Relaxed crystal structures

YCuAlP (P4/nmm), relaxed in r2SCAN+rVV10:
{"group": "P4/nmm", "origin": 2, "cell": {"a": 3.922, "c": 9.904}, "sites": [["Y", "2c", 0.25, 0.25, 0.3416], ["Cu", "2c", 0.25, 0.25, 0.8452], ["Al", "2a", 0.75, 0.25, 0], ["P", "2c", 0.25, 0.25, 0.623]]}

YCuAlP (P4/nmm), relaxed in r2SCAN+rVV10:
{"group": "P4/nmm", "origin": 2, "cell": {"a": 3.918, "c": 9.801}, "sites": [["Y", "2c", 0.25, 0.25, 0.3262], ["Al", "2c", 0.25, 0.25, 0.8523], ["Cu", "2a", 0.75, 0.25, 0], ["P", "2c", 0.25, 0.25, 0.6174]]}

YCuAlP (R3m), relaxed in r2SCAN+rVV10:
{"group": "R3m", "cell": {"a": 4.031, "c": 30.738}, "sites": [["Y", "3a", 0, 0, 0], ["Al", "3a", 0, 0, 0.3983], ["Cu", "3a", 0, 0, 0.7418], ["Al", "3a", 0, 0, 0.1092], ["Cu", "3a", 0, 0, 0.4849], ["P", "3a", 0, 0, 0.8434], ["Y", "3a", 0, 0, 0.23], ["P", "3a", 0, 0, 0.6159]]}

YCuAlP (R3m), relaxed in r2SCAN+rVV10:
{"group": "R3m", "cell": {"a": 4.034, "c": 31.695}, "sites": [["Y", "3a", 0, 0, 0], ["Al", "3a", 0, 0, 0.3968], ["Cu", "3a", 0, 0, 0.7434], ["Cu", "3a", 0, 0, 0.0964], ["Al", "3a", 0, 0, 0.4788], ["P", "3a", 0, 0, 0.8457], ["Y", "3a", 0, 0, 0.2347], ["P", "3a", 0, 0, 0.6172]]}

YCuAlP (P4/nmm), relaxed in r2SCAN+rVV10:
{"group": "P4/nmm", "origin": 2, "cell": {"a": 3.771, "c": 10.382}, "sites": [["Y", "2c", 0.25, 0.25, 0.2603], ["Cu", "2b", 0.75, 0.25, 0.5], ["Al", "2a", 0.75, 0.25, 0], ["P", "2c", 0.25, 0.25, 0.6433]]}

YCuAlP (P4/nmm), relaxed in r2SCAN+rVV10:
{"group": "P4/nmm", "origin": 2, "cell": {"a": 4.014, "c": 89.224}, "sites": [["Cu", "2c", 0.25, 0.25, 0.0001], ["Cu", "2c", 0.25, 0.25, 0.0356], ["Cu", "2c", 0.25, 0.25, 0.9641], ["Cu", "2c", 0.25, 0.25, 0.0718], ["Cu", "2c", 0.25, 0.25, 0.9286], ["Cu", "2c", 0.25, 0.25, 0.107], ["Cu", "2c", 0.25, 0.25, 0.8923], ["Cu", "2c", 0.25, 0.25, 0.1427], ["Cu", "2c", 0.25, 0.25, 0.8579], ["Cu", "2c", 0.25, 0.25, 0.1757], ["Al", "4f", 0.75, 0.25, 0.0179], ["Al", "4f", 0.75, 0.25, 0.0537], ["Al", "4f", 0.75, 0.25, 0.0895], ["Al", "4f", 0.75, 0.25, 0.125], ["Al", "4f", 0.75, 0.25, 0.1606], ["P", "2c", 0.25, 0.25, 0.2001], ["Y", "2c", 0.25, 0.25, 0.2307], ["P", "2c", 0.25, 0.25, 0.2621], ["Y", "2c", 0.25, 0.25, 0.2938], ["P", "2c", 0.25, 0.25, 0.3254], ["Y", "2c", 0.25, 0.25, 0.3572], ["P", "2c", 0.25, 0.25, 0.3889], ["Y", "2c", 0.25, 0.25, 0.4207], ["P", "2c", 0.25, 0.25, 0.4524], ["Y", "2c", 0.25, 0.25, 0.4841], ["P", "2c", 0.25, 0.25, 0.5159], ["Y", "2c", 0.25, 0.25, 0.5476], ["P", "2c", 0.25, 0.25, 0.5794], ["Y", "2c", 0.25, 0.25, 0.6111], ["P", "2c", 0.25, 0.25, 0.6429], ["Y", "2c", 0.25, 0.25, 0.6745], ["P", "2c", 0.25, 0.25, 0.7064], ["Y", "2c", 0.25, 0.25, 0.7381], ["P", "2c", 0.25, 0.25, 0.7702], ["Y", "2c", 0.25, 0.25, 0.8025]]}

CuAl (P-3m1), no spin, relaxed in r2SCAN+rVV10:
{"group": "P-3m1", "cell": {"a": 4.072, "c": 9.844}, "sites": [["Al", "1a", 0, 0, 0], ["Cu", "1b", 0, 0, 0.5], ["Cu", "2d", "1/3", "2/3", 0.0775], ["Cu", "2d", "1/3", "2/3", 0.5763], ["Al", "2d", "1/3", "2/3", 0.3307], ["Al", "2d", "1/3", "2/3", 0.8209]]}

YCuAlP (P-4m2), relaxed in r2SCAN+rVV10:
{"group": "P-4m2", "cell": {"a": 4.014, "c": 90.786}, "sites": [["Al", "1a", 0, 0, 0], ["Al", "1b", 0.5, 0.5, 0], ["Cu", "2g", 0, 0.5, 0.0174], ["Cu", "2g", 0, 0.5, 0.9827], ["Al", "2e", 0, 0, 0.035], ["Al", "2f", 0.5, 0.5, 0.0347], ["Cu", "2g", 0, 0.5, 0.0516], ["Cu", "2g", 0, 0.5, 0.9482], ["Cu", "2e", 0, 0, 0.0684], ["Al", "2f", 0.5, 0.5, 0.0686], ["Cu", "2g", 0, 0.5, 0.0853], ["Cu", "2g", 0, 0.5, 0.9148], ["Al", "2e", 0, 0, 0.1021], ["Al", "2f", 0.5, 0.5, 0.1024], ["Cu", "2g", 0, 0.5, 0.1177], ["Al", "2e", 0, 0, 0.1336], ["Al", "2f", 0.5, 0.5, 0.1337], ["Cu", "2g", 0, 0.5, 0.851], ["Al", "2e", 0, 0, 0.1652], ["Al", "2f", 0.5, 0.5, 0.1652], ["Cu", "2g", 0, 0.5, 0.1811], ["P", "2g", 0, 0.5, 0.2051], ["Y", "2g", 0, 0.5, 0.2353], ["P", "2g", 0, 0.5, 0.2662], ["Y", "2g", 0, 0.5, 0.2973], ["P", "2g", 0, 0.5, 0.3284], ["Y", "2g", 0, 0.5, 0.3597], ["P", "2g", 0, 0.5, 0.3908], ["Y", "2g", 0, 0.5, 0.422], ["P", "2g", 0, 0.5, 0.4532], ["Y", "2g", 0, 0.5, 0.4844], ["P", "2g", 0, 0.5, 0.5156], ["Y", "2g", 0, 0.5, 0.5468], ["P", "2g", 0, 0.5, 0.578], ["Y", "2g", 0, 0.5, 0.6091], ["P", "2g", 0, 0.5, 0.6404], ["Y", "2g", 0, 0.5, 0.6715], ["P", "2g", 0, 0.5, 0.7028], ["Y", "2g", 0, 0.5, 0.734], ["P", "2g", 0, 0.5, 0.7655], ["Y", "2g", 0, 0.5, 0.797]]}

YCuAlP (Pmmn), relaxed in r2SCAN+rVV10:
{"group": "Pmmn", "origin": 2, "cell": {"a": 4.012, "b": 4.01, "c": 92.565}, "sites": [["Cu", "2a", 0.25, 0.25, 0.0001], ["Cu", "2a", 0.25, 0.25, 0.0324], ["Cu", "2a", 0.25, 0.25, 0.9682], ["Cu", "2a", 0.25, 0.25, 0.063], ["Cu", "2a", 0.25, 0.25, 0.906], ["Cu", "2a", 0.25, 0.25, 0.1252], ["Cu", "2a", 0.25, 0.25, 0.8439], ["Cu", "2a", 0.25, 0.25, 0.1872], ["Cu", "2b", 0.25, 0.75, 0.016], ["Cu", "2b", 0.25, 0.75, 0.9519], ["Al", "2b", 0.25, 0.75, 0.984], ["Al", "2b", 0.25, 0.75, 0.0482], ["Al", "2b", 0.25, 0.75, 0.0788], ["Al", "2b", 0.25, 0.75, 0.922], ["Al", "2b", 0.25, 0.75, 0.1095], ["Al", "2b", 0.25, 0.75, 0.8906], ["Al", "2b", 0.25, 0.75, 0.1409], ["Al", "2b", 0.25, 0.75, 0.8591], ["Al", "2b", 0.25, 0.75, 0.1717], ["Al", "2b", 0.25, 0.75, 0.8283], ["P", "2a", 0.25, 0.25, 0.2108], ["Y", "2a", 0.25, 0.25, 0.2403], ["P", "2a", 0.25, 0.25, 0.2706], ["Y", "2a", 0.25, 0.25, 0.3012], ["P", "2a", 0.25, 0.25, 0.3317], ["Y", "2a", 0.25, 0.25, 0.3623], ["P", "2a", 0.25, 0.25, 0.3929], ["Y", "2a", 0.25, 0.25, 0.4235], ["P", "2a", 0.25, 0.25, 0.4541], ["Y", "2a", 0.25, 0.25, 0.4847], ["P", "2a", 0.25, 0.25, 0.5153], ["Y", "2a", 0.25, 0.25, 0.5459], ["P", "2a", 0.25, 0.25, 0.5765], ["Y", "2a", 0.25, 0.25, 0.6071], ["P", "2a", 0.25, 0.25, 0.6377], ["Y", "2a", 0.25, 0.25, 0.6683], ["P", "2a", 0.25, 0.25, 0.6989], ["Y", "2a", 0.25, 0.25, 0.7296], ["P", "2a", 0.25, 0.25, 0.7604], ["Y", "2a", 0.25, 0.25, 0.7914]]}

YCuAlP (P4/nmm), relaxed in r2SCAN+rVV10:
{"group": "P4/nmm", "origin": 2, "cell": {"a": 4.006, "c": 90.133}, "sites": [["Cu", "2c", 0.25, 0.25, -0.0001], ["Cu", "2c", 0.25, 0.25, 0.0353], ["Cu", "2c", 0.25, 0.25, 0.9643], ["Cu", "2c", 0.25, 0.25, 0.0687], ["Cu", "2c", 0.25, 0.25, 0.1024], ["Cu", "2c", 0.25, 0.25, 0.8984], ["Cu", "2c", 0.25, 0.25, 0.1374], ["Cu", "2c", 0.25, 0.25, 0.862], ["Cu", "2c", 0.25, 0.25, 0.1757], ["Cu", "2c", 0.25, 0.25, 0.8294], ["Al", "4f", 0.75, 0.25, 0.0177], ["Al", "4f", 0.75, 0.25, 0.053], ["Al", "4f", 0.75, 0.25, 0.0845], ["Al", "4f", 0.75, 0.25, 0.12], ["Al", "4f", 0.75, 0.25, 0.1559], ["P", "2c", 0.25, 0.25, 0.2014], ["Y", "2c", 0.25, 0.25, 0.2329], ["P", "2c", 0.25, 0.25, 0.2642], ["Y", "2c", 0.25, 0.25, 0.2958], ["P", "2c", 0.25, 0.25, 0.3271], ["Y", "2c", 0.25, 0.25, 0.3586], ["P", "2c", 0.25, 0.25, 0.39], ["Y", "2c", 0.25, 0.25, 0.4214], ["P", "2c", 0.25, 0.25, 0.4528], ["Y", "2c", 0.25, 0.25, 0.4843], ["P", "2c", 0.25, 0.25, 0.5157], ["Y", "2c", 0.25, 0.25, 0.5471], ["P", "2c", 0.25, 0.25, 0.5786], ["Y", "2c", 0.25, 0.25, 0.61], ["P", "2c", 0.25, 0.25, 0.6415], ["Y", "2c", 0.25, 0.25, 0.6728], ["P", "2c", 0.25, 0.25, 0.7044], ["Y", "2c", 0.25, 0.25, 0.7356], ["P", "2c", 0.25, 0.25, 0.7672], ["Y", "2c", 0.25, 0.25, 0.7979]]}

YCuAlP (Pmmn), relaxed in r2SCAN+rVV10:
{"group": "Pmmn", "origin": 2, "cell": {"a": 4.023, "b": 4.023, "c": 90.451}, "sites": [["Cu", "2b", 0.25, 0.75, -0.0003], ["Cu", "2b", 0.25, 0.75, 0.0326], ["Cu", "2b", 0.25, 0.75, 0.0653], ["Cu", "2b", 0.25, 0.75, 0.9352], ["Cu", "2b", 0.25, 0.75, 0.099], ["Cu", "2b", 0.25, 0.75, 0.9014], ["Cu", "2b", 0.25, 0.75, 0.8687], ["Cu", "2b", 0.25, 0.75, 0.1639], ["Cu", "2b", 0.25, 0.75, 0.836], ["Cu", "2a", 0.25, 0.25, 0.0819], ["Al", "2a", 0.25, 0.25, 0.918], ["Al", "2a", 0.25, 0.25, 0.0173], ["Al", "2a", 0.25, 0.25, 0.9828], ["Al", "2a", 0.25, 0.25, 0.0485], ["Al", "2a", 0.25, 0.25, 0.9519], ["Al", "2a", 0.25, 0.25, 0.1156], ["Al", "2a", 0.25, 0.25, 0.884], ["Al", "2a", 0.25, 0.25, 0.1469], ["Al", "2a", 0.25, 0.25, 0.853], ["Al", "2a", 0.25, 0.25, 0.1793], ["P", "2a", 0.25, 0.25, 0.2045], ["Y", "2a", 0.25, 0.25, 0.2347], ["P", "2a", 0.25, 0.25, 0.2655], ["Y", "2a", 0.25, 0.25, 0.2968], ["P", "2a", 0.25, 0.25, 0.3279], ["Y", "2a", 0.25, 0.25, 0.3593], ["P", "2a", 0.25, 0.25, 0.3905], ["Y", "2a", 0.25, 0.25, 0.4218], ["P", "2a", 0.25, 0.25, 0.4531], ["Y", "2a", 0.25, 0.25, 0.4844], ["P", "2a", 0.25, 0.25, 0.5156], ["Y", "2a", 0.25, 0.25, 0.5469], ["P", "2a", 0.25, 0.25, 0.5782], ["Y", "2a", 0.25, 0.25, 0.6095], ["P", "2a", 0.25, 0.25, 0.6408], ["Y", "2a", 0.25, 0.25, 0.672], ["P", "2a", 0.25, 0.25, 0.7035], ["Y", "2a", 0.25, 0.25, 0.7347], ["P", "2a", 0.25, 0.25, 0.7666], ["Y", "2a", 0.25, 0.25, 0.7987]]}

YCuAlP (R3m), relaxed in r2SCAN+rVV10:
{"group": "R3m", "cell": {"a": 4.076, "c": 33.724}, "sites": [["Y", "3a", 0, 0, 0], ["Al", "3a", 0, 0, 0.7289], ["Cu", "3a", 0, 0, 0.4194], ["Al", "3a", 0, 0, 0.1113], ["Cu", "3a", 0, 0, 0.7999], ["P", "3a", 0, 0, 0.8632], ["Y", "3a", 0, 0, 0.571], ["P", "3a", 0, 0, 0.2905]]}

YCuAlP (P21/m), relaxed in r2SCAN+rVV10:
{"group": "P2_1/m", "cell": {"a": 7.914, "b": 4.072, "c": 26.709, "beta": 94.41}, "sites": [["Y", "2e", 0.0838, 0.25, 0.3409], ["Y", "2e", 0.1382, 0.25, 0.5526], ["Y", "2e", 0.1987, 0.25, 0.764], ["Y", "2e", 0.5847, 0.25, 0.3437], ["Y", "2e", 0.6394, 0.25, 0.5533], ["Y", "2e", 0.6881, 0.25, 0.7649], ["Cu", "2e", 0.0058, 0.25, 0.0595], ["Cu", "2e", 0.2013, 0.25, 0.1503], ["Cu", "2e", 0.2911, 0.25, 0.8819], ["Cu", "2e", 0.6244, 0.25, 0.8793], ["Cu", "2e", 0.6744, 0.25, 0.055], ["Cu", "2e", 0.8212, 0.25, 0.9704], ["Al", "2e", 0.1511, 0.25, 0.9721], ["Al", "2e", 0.3228, 0.25, 0.0667], ["Al", "2e", 0.4967, 0.25, 0.9661], ["Al", "2e", 0.5389, 0.25, 0.1527], ["Al", "2e", 0.8752, 0.25, 0.1447], ["Al", "2e", 0.9395, 0.25, 0.8855], ["P", "2e", 0.0556, 0.25, 0.2278], ["P", "2e", 0.1109, 0.25, 0.4463], ["P", "2e", 0.1644, 0.25, 0.6598], ["P", "2e", 0.5591, 0.25, 0.2409], ["P", "2e", 0.6114, 0.25, 0.4477], ["P", "2e", 0.6683, 0.25, 0.6604]]}
